Relaxed structures: I-42m Cu2ZnGeSe4(001) on P63/mmc WSe2(0001)

3 cells of Cu2ZnGeSe4(001) on 10 of WSe2(0001), with [010] along [1-100]; the film is strained by +2.8% and −1.1% in the plane and −0.9% along its normal. The learned potential PET-MAD placed the film on the substrate, for up to three pairs of terminations. DFT then relaxed up to 6 Å on each side of the interface, with the rest of the substrate held and the rest of the film rigid, and the same atoms of each slab alone.

The interface (24 Cu, 12 Ge, 128 Se, 40 W and 12 Zn atoms), relaxed in r2SCAN+rVV10:
216
Lattice="0 5.7146 0 -16.4966 0 0 0 0 60.48" pbc="T T F"
Se -14.841 0.946 7.271
Se -11.541 0.946 7.271
Se -8.242 0.946 7.271
Se -4.942 0.946 7.271
Se -1.643 0.946 7.271
Se -16.49 3.803 7.271
Se -13.191 3.803 7.271
Se -9.892 3.803 7.271
Se -6.592 3.803 7.271
Se -3.293 3.803 7.271
W -16.493 1.898 8.934
W -13.194 1.898 8.934
W -9.894 1.898 8.934
W -6.595 1.898 8.934
W -3.296 1.898 8.934
W -14.843 4.755 8.934
W -11.544 4.755 8.934
W -8.245 4.755 8.934
W -4.945 4.755 8.934
W -1.646 4.755 8.934
Se -14.843 0.945 10.595
Se -11.544 0.945 10.595
Se -8.245 0.945 10.595
Se -4.945 0.945 10.595
Se -1.646 0.945 10.595
Se -16.493 3.803 10.595
Se -13.193 3.803 10.595
Se -9.894 3.803 10.595
Se -6.595 3.803 10.595
Se -3.296 3.803 10.595
Se -13.197 1.905 13.91
Se -9.898 1.905 13.91
Se -6.599 1.905 13.91
Se -3.299 1.905 13.91
Se 0 1.905 13.91
Se -14.847 4.762 13.91
Se -11.548 4.762 13.91
Se -8.248 4.762 13.91
Se -4.949 4.762 13.91
Se -1.65 4.762 13.91
W -14.847 0.952 15.577
W -11.548 0.952 15.577
W -8.248 0.952 15.577
W -4.949 0.952 15.577
W -1.65 0.952 15.577
W -13.197 3.81 15.577
W -9.898 3.81 15.577
W -6.599 3.81 15.577
W -3.299 3.81 15.577
W 0 3.81 15.577
Se -13.197 1.905 17.243
Se -9.898 1.905 17.243
Se -6.599 1.905 17.243
Se -3.299 1.905 17.243
Se 0 1.905 17.243
Se -14.847 4.762 17.243
Se -11.548 4.762 17.243
Se -8.248 4.762 17.243
Se -4.949 4.762 17.243
Se -1.65 4.762 17.243
Se -14.847 0.952 20.452
Se -11.548 0.952 20.452
Se -8.248 0.952 20.452
Se -4.949 0.952 20.452
Se -1.65 0.952 20.452
Se -13.197 3.81 20.452
Se -9.898 3.81 20.452
Se -6.599 3.81 20.452
Se -3.299 3.81 20.452
Se 0 3.81 20.452
W -13.197 1.905 22.118
W -9.898 1.905 22.118
W -6.599 1.905 22.118
W -3.299 1.905 22.118
W 0 1.905 22.118
W -14.847 4.762 22.118
W -11.548 4.762 22.118
W -8.248 4.762 22.118
W -4.949 4.762 22.118
W -1.65 4.762 22.118
Se -14.847 0.952 23.785
Se -11.548 0.952 23.785
Se -8.248 0.952 23.785
Se -4.949 0.952 23.785
Se -1.65 0.952 23.785
Se -13.197 3.81 23.785
Se -9.898 3.81 23.785
Se -6.599 3.81 23.785
Se -3.299 3.81 23.785
Se 0 3.81 23.785
Se -13.208 1.929 27.059
Se -9.907 1.944 27.056
Se -6.601 1.94 27.066
Se -3.31 1.937 27.068
Se -0.008 1.937 27.061
Se -14.855 4.787 27.073
Se -11.558 4.794 27.057
Se -8.251 4.8 27.073
Se -4.957 4.788 27.075
Se -1.66 4.792 27.068
W -14.857 0.984 28.732
W -11.555 0.983 28.725
W -8.258 1.001 28.728
W -4.957 0.98 28.737
W -1.657 0.987 28.729
W -13.196 3.829 28.729
W -9.914 3.848 28.725
W -6.605 3.836 28.741
W -3.306 3.839 28.739
W -0.012 3.836 28.733
Se -13.204 1.921 30.393
Se -6.603 1.928 30.403
Se -3.306 1.933 30.401
Se -0.012 1.938 30.397
Se -9.91 1.954 30.386
Se -14.84 4.78 30.396
Se -11.558 4.795 30.401
Se -8.27 4.813 30.395
Se -4.955 4.784 30.411
Se -1.657 4.806 30.402
Cu -14.406 4.778 32.88
Cu -8.722 4.837 32.886
Cu -3.323 4.813 33.274
Se -15.784 0.721 33.644
Se -10.255 0.662 33.611
Se -4.805 0.739 33.629
Se -12.873 3.242 33.614
Se -1.846 3.166 33.617
Se -7.343 3.184 33.652
Zn -11.565 4.81 35.025
Zn -6.078 4.814 35.039
Zn -0.557 4.8 35.026
Ge -8.825 1.939 35.083
Ge -14.306 1.963 35.08
Ge -3.319 1.95 35.097
Se -7.473 0.543 36.506
Se -1.968 0.536 36.499
Se -12.96 0.552 36.489
Se -15.661 3.36 36.501
Se -10.172 3.35 36.489
Se -4.662 3.365 36.506
Cu -0.568 1.949 37.821
Cu -11.566 1.951 37.828
Cu -6.066 1.953 37.822
Cu -14.308 4.816 37.809
Cu -8.824 4.799 37.811
Cu -3.314 4.81 37.822
Se -15.714 0.488 39.144
Se -10.215 0.488 39.144
Se -4.716 0.488 39.144
Se -12.916 3.413 39.144
Se -7.417 3.413 39.144
Se -1.919 3.413 39.144
Zn -14.316 1.951 40.57
Zn -8.817 1.951 40.57
Zn -3.318 1.951 40.57
Ge -11.565 4.808 40.576
Ge -6.066 4.808 40.576
Ge -0.567 4.808 40.576
Se -12.92 0.493 42.002
Se -7.421 0.493 42.002
Se -1.922 0.493 42.002
Se -15.71 3.41 42.006
Se -10.211 3.41 42.006
Se -4.712 3.41 42.006
Cu -11.566 1.95 43.323
Cu -6.068 1.95 43.323
Cu -0.569 1.95 43.323
Cu -14.313 4.81 43.341
Cu -8.814 4.81 43.341
Cu -3.315 4.81 43.341
Se -15.666 0.555 44.66
Se -10.167 0.555 44.66
Se -4.668 0.555 44.66
Se -12.964 3.346 44.66
Se -7.465 3.346 44.66
Se -1.967 3.346 44.66
Ge -14.315 1.95 46.092
Ge -8.816 1.95 46.092
Ge -3.317 1.95 46.092
Zn -11.567 4.809 46.085
Zn -6.068 4.809 46.085
Zn -0.569 4.809 46.085
Se -12.96 0.552 47.522
Se -7.462 0.552 47.522
Se -1.963 0.552 47.522
Se -15.669 3.35 47.518
Se -10.17 3.35 47.518
Se -4.671 3.35 47.518
Cu -14.316 4.807 48.839
Cu -8.817 4.807 48.839
Cu -3.318 4.807 48.839
Cu -11.564 1.953 48.856
Cu -6.065 1.953 48.856
Cu -0.566 1.953 48.856
Se -15.718 0.5 50.174
Se -10.219 0.5 50.174
Se -4.72 0.5 50.174
Se -12.915 3.401 50.173
Se -7.416 3.401 50.173
Se -1.917 3.401 50.173
Ge -11.569 4.809 51.599
Ge -6.07 4.809 51.599
Ge -0.572 4.809 51.599
Zn -14.321 1.952 51.666
Zn -8.822 1.952 51.666
Zn -3.323 1.952 51.666
Se -13.046 0.308 53.063
Se -7.547 0.308 53.063
Se -2.048 0.308 53.063
Se -15.583 3.605 53.064
Se -10.084 3.605 53.064
Se -4.585 3.605 53.064
Cu -11.568 1.959 53.198
Cu -6.069 1.959 53.198
Cu -0.571 1.959 53.198

The strained slab of I-42m Cu2ZnGeSe4(001) alone (24 Cu, 12 Ge, 48 Se and 12 Zn atoms), relaxed in r2SCAN+rVV10:
96
Lattice="0 5.7146 0 -16.4966 0 0 0 0 33.6" pbc="T T F"
Cu -14.321 4.804 6.915
Cu -8.822 4.804 6.916
Cu -3.323 4.804 6.915
Se -15.803 0.739 7.062
Se -10.304 0.739 7.063
Se -4.805 0.739 7.063
Se -12.834 3.159 7.062
Se -7.335 3.159 7.063
Se -1.836 3.159 7.062
Ge -14.317 1.947 8.538
Ge -8.818 1.947 8.539
Ge -3.319 1.947 8.538
Zn -11.567 4.805 8.477
Zn -6.068 4.805 8.477
Zn -0.569 4.805 8.477
Se -12.969 0.538 9.966
Se -7.47 0.538 9.966
Se -1.972 0.538 9.966
Se -15.664 3.356 9.966
Se -10.165 3.356 9.966
Se -4.666 3.356 9.966
Cu -11.566 1.947 11.291
Cu -6.068 1.947 11.291
Cu -0.569 1.947 11.291
Cu -14.316 4.804 11.284
Cu -8.817 4.804 11.284
Cu -3.318 4.804 11.284
Se -15.717 0.482 12.616
Se -10.218 0.482 12.616
Se -4.719 0.482 12.616
Se -12.919 3.406 12.617
Se -7.421 3.406 12.617
Se -1.922 3.406 12.617
Zn -14.319 1.945 14.042
Zn -8.82 1.945 14.042
Zn -3.322 1.945 14.042
Ge -11.568 4.801 14.048
Ge -6.069 4.801 14.048
Ge -0.571 4.801 14.048
Se -12.923 0.486 15.474
Se -7.424 0.486 15.474
Se -1.925 0.486 15.474
Se -15.713 3.403 15.478
Se -10.214 3.403 15.478
Se -4.715 3.403 15.478
Cu -11.569 1.943 16.795
Cu -6.071 1.943 16.795
Cu -0.572 1.943 16.795
Cu -14.316 4.804 16.813
Cu -8.817 4.804 16.813
Cu -3.318 4.804 16.813
Se -15.669 0.549 18.132
Se -10.17 0.549 18.132
Se -4.671 0.549 18.132
Se -12.967 3.339 18.132
Se -7.468 3.339 18.132
Se -1.97 3.339 18.132
Ge -14.318 1.944 19.564
Ge -8.819 1.944 19.564
Ge -3.32 1.944 19.564
Zn -11.57 4.802 19.558
Zn -6.071 4.802 19.558
Zn -0.572 4.802 19.558
Se -12.964 0.546 20.994
Se -7.465 0.546 20.994
Se -1.966 0.546 20.994
Se -15.672 3.343 20.99
Se -10.173 3.343 20.99
Se -4.674 3.343 20.99
Cu -11.567 1.946 22.329
Cu -6.068 1.946 22.329
Cu -0.569 1.946 22.329
Cu -14.319 4.8 22.311
Cu -8.82 4.8 22.311
Cu -3.321 4.8 22.311
Se -15.721 0.493 23.647
Se -10.222 0.493 23.647
Se -4.723 0.493 23.647
Se -12.918 3.394 23.645
Se -7.419 3.394 23.645
Se -1.92 3.394 23.645
Zn -14.324 1.946 25.138
Zn -8.825 1.946 25.138
Zn -3.326 1.946 25.138
Ge -11.572 4.802 25.071
Ge -6.074 4.802 25.071
Ge -0.575 4.802 25.071
Se -13.049 0.301 26.535
Se -7.55 0.301 26.535
Se -2.051 0.301 26.535
Se -15.586 3.598 26.536
Se -10.087 3.598 26.536
Se -4.589 3.598 26.536
Cu -11.572 1.952 26.67
Cu -6.073 1.952 26.67
Cu -0.574 1.952 26.67
